Relaxed point defects in HfTiO4 (P-1)

Each is one defect in a periodic cell, named by the atoms that it adds and removes. Nearby atoms may have rearranged, and its site needn't be the most stable one. Unless it was free, the lattice is the bulk crystal's, which may come from another functional.

One interstitial Cu atom (CuHf16O64Ti16, charge +3), loosely relaxed in r2SCAN:
97
Lattice="-0.5554 -1.0788 10.6382 9.4808 -0.6269 5.44 -0.9285 9.4803 5.4822" pbc="T T T"
O 1.319 0.11 1.911
O 0.886 2.34 3.095
Ti 2.044 0.867 3.759
O 0.78 -0.057 4.665
O 5.666 -0.114 4.783
O 0.46 4.966 4.832
O 3.328 1.569 4.9
O 0.695 2.375 5.808
O 5.598 2.348 5.897
O 0.412 7.405 5.889
O 3.233 3.993 6.124
Hf 4.595 0.695 6.545
Hf -0.387 0.771 6.49
Hf -0.641 5.798 6.608
Hf 9.17 0.701 6.732
Hf 4.282 5.751 6.676
Ti 1.913 3.131 7.057
Ti 6.787 3.117 7.186
Ti 1.698 7.933 7.189
O 1.018 -0.566 7.266
O 5.932 -0.556 7.438
O 0.685 4.521 7.486
O 3.023 1.546 7.642
O 5.531 4.461 7.611
O 7.865 1.617 7.906
O 2.773 6.53 7.865
O 0.583 1.78 8.351
O 0.315 6.827 8.448
O 5.43 1.719 8.457
O 5.204 6.782 8.532
Ti 1.846 0.326 8.665
O 2.636 3.841 8.78
O 7.552 3.901 8.842
O 2.305 8.855 8.799
Ti 6.633 0.286 9.101
Ti 1.404 5.283 9.184
Ti 6.301 5.308 9.261
Hf 4.019 2.646 9.666
Hf 8.893 2.606 9.719
Hf 3.694 7.623 9.711
O 0.67 -0.572 9.967
O 5.411 -0.663 10.107
O 0.156 4.366 10.147
O 2.97 0.896 10.233
O 5.032 4.356 10.225
O 7.861 0.966 10.409
O 2.652 6.007 10.445
O 7.573 5.998 10.497
O 0.315 1.803 11.195
O 5.311 1.808 11.175
O 0.111 6.818 11.164
Cu 1.772 -0.019 11.337
O 4.994 6.784 11.252
O 2.902 3.384 11.425
O 2.621 8.446 11.44
O 7.805 3.42 11.488
O 7.488 8.412 11.479
Hf 4.48 0.117 11.876
Hf -0.948 5.24 11.911
Hf 3.974 5.155 11.974
Ti 1.567 2.605 12.425
Ti 1.418 7.434 12.393
Ti 6.553 2.525 12.466
Ti 6.24 7.494 12.505
O 2.655 0.786 12.73
O 5.676 -1.156 12.798
O 0.384 3.972 12.817
O 5.252 3.877 12.915
O 7.609 0.998 13.146
O 2.484 5.974 13.151
O 7.348 6.022 13.237
O 5.106 1.151 13.736
O 4.93 6.241 13.837
O 0.068 6.269 13.783
O 2.164 8.342 14.02
O 2.392 3.222 14.076
O 7.279 3.308 14.138
O 7.081 8.439 14.083
Ti 6.367 -0.304 14.422
Ti 1.163 4.771 14.485
Ti 6.06 4.763 14.521
Hf 8.605 2.011 15.013
Hf 3.849 2.173 15.048
Hf 3.443 7.071 15.004
Hf 8.291 7.063 15.066
O 4.825 3.879 15.586
O 7.554 0.404 15.742
O 2.416 5.451 15.736
O 7.275 5.437 15.807
O 4.728 6.29 16.589
O 7.504 2.862 16.807
O 2.382 7.852 16.815
O 7.201 7.871 16.8
Ti 6.008 6.93 17.842
O 7.093 5.473 18.561
O 6.795 7.837 19.477
Hf 8.06 6.511 20.391

One interstitial Cu atom (CuHf16O64Ti16, atomic moments summing to 0.9 μB), loosely relaxed in r2SCAN:
97
Lattice="-0.5554 -1.0788 10.6382 9.4808 -0.6269 5.44 -0.9285 9.4803 5.4822" pbc="T T T"
Hf -0.037 1.271 1.169
O 1.319 0.048 2.049
O 0.937 2.341 3.097
Ti 2.049 0.805 3.744
O 0.766 -0.074 4.721
O 5.643 -0.124 4.775
O 0.436 4.942 4.799
O 3.282 1.511 5.029
O 0.703 2.366 5.812
O 0.387 7.385 5.836
O 5.586 2.313 5.867
O 3.232 3.958 6.097
Hf -0.316 0.744 6.509
Hf 4.568 0.682 6.569
Hf -0.629 5.765 6.569
Hf 4.246 5.707 6.65
Ti 6.839 3.003 7.139
Ti 1.961 3.057 7.062
Ti 1.625 8.087 7.13
O 5.915 -0.587 7.438
O 1.032 -0.525 7.375
O 0.721 4.506 7.441
O 5.567 4.418 7.54
O 3.086 1.548 7.743
O 7.986 1.522 7.807
O 2.741 6.569 7.812
O 5.549 1.715 8.419
O 0.621 1.785 8.392
O 0.272 6.873 8.396
O 5.179 6.742 8.504
O 2.739 3.86 8.739
O 7.568 3.828 8.792
O 2.354 8.862 8.823
Ti 1.777 0.282 9.03
Ti 1.453 5.446 9.036
Ti 6.667 0.216 9.101
Ti 6.312 5.259 9.186
Hf 4.126 2.579 9.593
Hf 8.902 2.562 9.684
Hf 3.695 7.596 9.698
O 0.505 -0.602 10.021
O 5.401 -0.664 10.091
O 0.05 4.465 10.063
Cu 1.55 3.245 10.236
O 5.08 4.342 10.192
O 3.044 0.971 10.306
O 7.893 0.929 10.38
O 2.712 5.972 10.424
O 7.562 5.951 10.45
O 0.397 1.831 11.125
O 5.341 1.765 11.166
O 0.108 6.839 11.184
O 5.008 6.79 11.242
O 3.014 3.367 11.514
O 7.815 3.377 11.462
O 2.617 8.415 11.483
O 7.503 8.381 11.527
Hf 4.29 0.161 11.883
Hf -0.919 5.211 11.892
Hf 3.963 5.18 11.971
Ti 6.543 2.494 12.449
Ti 1.351 7.517 12.463
Ti 6.241 7.469 12.514
Ti 1.647 2.455 12.574
O 5.618 -1.118 12.757
O 0.406 3.951 12.805
O 5.289 3.903 12.851
O 2.824 0.979 13.107
O 7.676 0.992 13.127
O 2.468 6.023 13.152
O 7.334 5.968 13.189
O 5.245 1.207 13.759
O 4.903 6.221 13.827
O 0.025 6.274 13.757
O 2.394 3.326 14.134
O 7.246 3.299 14.11
O 2.098 8.343 14.122
O 6.988 8.298 14.177
Ti 6.339 -0.31 14.414
Ti 6.016 4.735 14.511
Ti 1.139 4.79 14.465
Hf 3.762 2.05 14.964
Hf 8.523 2.009 14.965
Hf 3.424 7.076 15.017
Hf 8.298 7.028 15.072
O 4.773 3.816 15.51
O 7.568 0.379 15.703
O 2.403 5.46 15.731
O 7.259 5.422 15.783
O 4.712 6.25 16.569
O 7.516 2.831 16.771
O 2.353 7.901 16.791
O 7.207 7.852 16.856
Ti 5.955 6.941 17.841
O 7.067 5.447 18.509
O 6.691 7.768 19.497
Hf 8.025 6.497 20.381

One interstitial Cu atom (CuHf16O64Ti16, charge +2, atomic moments summing to 1 μB), loosely relaxed in r2SCAN:
97
Lattice="-0.5554 -1.0788 10.6382 9.4808 -0.6269 5.44 -0.9285 9.4803 5.4822" pbc="T T T"
O 1.274 0.056 1.998
O 0.88 2.336 3.09
Ti 2.028 0.863 3.758
O 0.771 -0.059 4.69
O 5.665 -0.11 4.781
O 0.456 4.968 4.826
O 3.32 1.559 4.924
O 0.702 2.378 5.796
O 5.591 2.35 5.883
O 0.402 7.407 5.892
O 3.226 3.987 6.104
Hf 4.583 0.704 6.547
Hf -0.362 0.768 6.485
Hf -0.639 5.792 6.603
Hf 9.225 0.694 6.714
Hf 4.262 5.742 6.665
Ti 1.927 3.112 7.054
Ti 6.789 3.102 7.169
Ti 1.656 7.966 7.213
O 1.034 -0.544 7.275
O 5.915 -0.558 7.444
O 0.69 4.513 7.48
O 3.029 1.552 7.648
O 5.53 4.456 7.593
O 7.881 1.597 7.876
O 2.764 6.546 7.854
O 0.597 1.795 8.35
O 5.452 1.73 8.441
O 0.315 6.813 8.457
O 5.199 6.779 8.529
Ti 1.818 0.324 8.748
O 2.656 3.853 8.761
O 7.551 3.887 8.83
O 2.314 8.864 8.819
Ti 6.631 0.278 9.104
Ti 1.415 5.281 9.171
Ti 6.303 5.303 9.244
Hf 4.029 2.64 9.637
Hf 8.894 2.605 9.705
Hf 3.697 7.624 9.709
O 0.603 -0.579 9.95
O 5.404 -0.655 10.113
O 0.162 4.374 10.142
O 3.016 0.937 10.22
O 5.042 4.365 10.219
O 7.871 0.964 10.397
O 2.664 6.001 10.428
O 7.568 5.988 10.488
O 0.335 1.814 11.179
O 5.331 1.817 11.171
O 0.109 6.824 11.173
O 4.988 6.791 11.259
Cu 1.799 -0.066 11.359
O 2.909 3.397 11.417
O 7.813 3.413 11.483
O 2.623 8.441 11.451
O 7.477 8.41 11.497
Hf 4.454 0.155 11.887
Hf -0.933 5.231 11.913
Hf 3.971 5.16 11.971
Ti 1.609 2.574 12.417
Ti 1.401 7.464 12.411
Ti 6.564 2.518 12.469
Ti 6.231 7.496 12.517
O 5.661 -1.141 12.788
O 2.696 0.87 12.825
O 0.391 3.958 12.814
O 5.264 3.884 12.901
O 7.637 0.996 13.137
O 2.479 5.992 13.142
O 7.35 6.017 13.227
O 5.162 1.171 13.739
O 4.921 6.233 13.841
O 0.054 6.268 13.78
O 2.398 3.265 14.071
O 7.286 3.309 14.136
O 2.14 8.342 14.051
O 7.036 8.4 14.123
Ti 6.369 -0.303 14.423
Ti 1.16 4.771 14.469
Ti 6.05 4.752 14.523
Hf 8.613 2.013 15.009
Hf 3.821 2.141 15.004
Hf 3.436 7.077 15.008
Hf 8.292 7.057 15.067
O 4.809 3.857 15.563
O 7.564 0.405 15.731
O 2.416 5.455 15.724
O 7.276 5.432 15.8
O 4.719 6.28 16.585
O 7.508 2.861 16.8
O 2.364 7.866 16.828
O 7.204 7.865 16.818
Ti 5.994 6.933 17.843
O 7.086 5.466 18.547
O 6.76 7.813 19.483
Hf 8.053 6.515 20.391

One interstitial Cu atom (CuHf32O128Ti32, charge +1), relaxed in r2SCAN:
193
Lattice="9.1077 9.9322 0.284 -1.2062 8.9409 10.8013 9.2031 -1.1662 10.759" pbc="T T T"
O 3.55 4.45 0.882
Ti 2.211 3.546 1.938
Ti 6.796 8.562 1.884
O 5.869 4.977 2.21
O 10.413 9.948 2.35
O 3.375 2.066 2.449
O 7.916 7.071 2.554
O 0.941 2.337 3.085
O 5.471 7.285 3.184
O 2.945 4.397 3.495
O 7.537 9.387 3.537
Ti 2.055 0.803 3.739
Ti 6.594 5.792 3.866
Hf 4.328 3.129 4.318
Hf 8.866 8.107 4.419
Hf 3.987 8.152 4.362
Hf 8.528 13.121 4.523
O 0.446 4.947 4.805
O 5.341 4.889 4.86
O 5.016 9.9 4.93
O 3.288 1.51 5.013
O 9.891 9.855 4.999
O 2.957 6.537 5.08
O 7.844 6.488 5.131
O 7.514 11.496 5.218
O 5.588 2.316 5.857
O 5.269 7.326 5.923
O 10.15 7.289 5.982
O 8.095 3.915 6.135
O 3.224 3.952 6.097
O 9.816 12.303 6.086
O 7.777 8.923 6.206
O 12.656 8.881 6.271
Hf 4.564 0.694 6.571
Hf 4.236 5.712 6.641
Hf 9.116 5.669 6.68
Hf 8.797 10.681 6.781
Ti 6.822 3.028 7.116
Ti 1.639 8.065 7.138
Ti 6.521 8.014 7.185
Ti 11.38 8.008 7.248
Ti 6.199 13.029 7.275
Ti 11.065 12.988 7.36
O 5.561 4.438 7.523
O 10.5 4.421 7.558
O 5.267 9.434 7.594
O 15.004 9.343 7.727
O 10.146 9.419 7.653
O 7.955 1.532 7.804
O 2.753 6.574 7.815
O 9.802 14.412 7.752
O 7.631 6.518 7.871
O 12.494 6.471 7.93
O 7.322 11.542 7.953
O 12.192 11.493 8.028
O 5.515 1.731 8.435
O 0.312 6.796 8.448
O 5.186 6.756 8.508
O 10.06 6.76 8.551
O 4.902 11.733 8.564
O 2.689 3.874 8.736
O 9.754 11.712 8.663
O 7.534 3.844 8.774
O 2.377 8.882 8.8
O 7.266 8.834 8.853
O 12.131 8.789 8.925
O 6.925 13.848 8.945
Ti 6.619 0.224 9.094
Ti 1.435 5.299 9.126
Ti 11.211 5.33 9.141
Ti 6.29 5.274 9.186
Ti 6.02 10.236 9.26
Ti 10.876 10.219 9.331
Hf 8.789 2.54 9.637
Hf 3.706 7.611 9.692
Hf 3.507 12.592 9.745
Hf 13.47 7.523 9.814
Hf 8.572 7.571 9.766
Hf 8.269 12.579 9.828
Hf 13.133 12.533 9.894
Hf 7.939 17.588 9.907
O 5.049 4.355 10.175
O 9.849 4.385 10.164
O -0.137 9.415 10.19
Cu 11.323 3.121 10.331
O 9.615 9.316 10.314
O 4.748 9.357 10.251
O 7.858 0.911 10.38
O 2.682 5.994 10.396
O 14.483 9.269 10.382
O 9.286 14.334 10.403
O 4.422 14.369 10.352
O 12.442 5.883 10.502
O 7.543 5.952 10.46
O 7.254 10.95 10.526
O 2.404 11.002 10.451
O 12.12 10.905 10.601
O 6.918 15.965 10.612
O 10.178 1.742 11.264
O 9.858 6.749 11.322
O 4.985 6.793 11.255
O 4.701 11.791 11.325
O 7.808 3.367 11.439
O 14.752 6.708 11.368
O 9.546 11.76 11.399
O 2.616 8.439 11.476
O 7.49 8.391 11.532
O 14.417 11.713 11.462
O 9.217 16.775 11.476
O 12.374 8.329 11.594
O 17.257 8.293 11.647
O 7.174 13.393 11.617
O 12.048 13.349 11.678
Hf 9.165 0.097 11.932
Hf 8.824 5.131 12.022
Hf 3.964 5.167 11.962
Hf 3.656 10.182 12.038
Hf 13.744 5.092 12.097
Hf 8.527 10.14 12.102
Hf 13.395 10.09 12.169
Hf 8.202 15.148 12.184
Ti 6.232 7.487 12.522
Ti 11.113 7.439 12.587
Ti 5.928 12.498 12.618
Ti 15.663 12.401 12.734
Ti 10.792 12.452 12.67
Ti 10.467 17.46 12.744
O 10.172 3.865 12.919
O 4.975 8.907 12.925
O 14.74 8.818 13.041
O 9.859 8.865 12.983
O 14.407 13.825 13.13
O 9.533 13.873 13.067
O 7.354 5.996 13.197
O 12.235 5.936 13.257
O 7.042 11.002 13.279
O 11.918 10.958 13.34
O 16.811 10.917 13.402
O 11.588 15.968 13.417
O 4.918 6.206 13.829
O 9.789 6.181 13.897
O 4.598 11.225 13.917
O 14.36 11.13 14.033
O 9.476 11.175 13.979
O 9.147 16.185 14.05
O 7.303 3.299 14.1
O 2.091 8.333 14.133
O 6.971 8.308 14.183
O 11.856 8.257 14.243
O 6.655 13.315 14.273
O 11.531 13.271 14.33
Ti 6.041 4.717 14.504
Ti 10.893 4.703 14.585
Ti 5.713 9.726 14.589
Ti 10.595 9.68 14.643
Ti 15.478 9.636 14.701
Ti 10.271 14.692 14.726
Hf 8.301 7.041 15.071
Hf 7.987 12.037 15.144
Hf 12.87 11.995 15.201
Hf 12.546 16.999 15.288
O 4.457 8.825 15.577
O 9.333 8.789 15.639
O 9.009 13.788 15.712
O 7.287 5.413 15.774
O 13.896 13.747 15.784
O 6.962 10.419 15.861
O 11.841 10.378 15.913
O 11.524 15.381 15.996
O 9.593 6.212 16.629
O 9.264 11.22 16.723
O 14.149 11.175 16.768
O 12.099 7.799 16.907
O 7.215 7.85 16.854
O 13.827 16.185 16.852
O 11.78 12.816 16.991
O 16.651 12.774 17.049
Hf 8.571 4.592 17.344
Hf 8.237 9.597 17.424
Hf 13.136 9.541 17.464
Hf 12.815 14.565 17.556
Ti 10.537 11.895 17.955
Ti 15.071 16.872 18.124
O 9.584 8.333 18.298
O 14.125 13.27 18.453
O 11.646 10.408 18.636
O 16.182 15.38 18.798
O 9.179 10.646 19.316
O 13.731 15.587 19.424
O 6.695 7.762 19.499
O 11.293 12.714 19.644
Ti 10.332 9.131 19.95
Ti 14.876 14.107 20.104
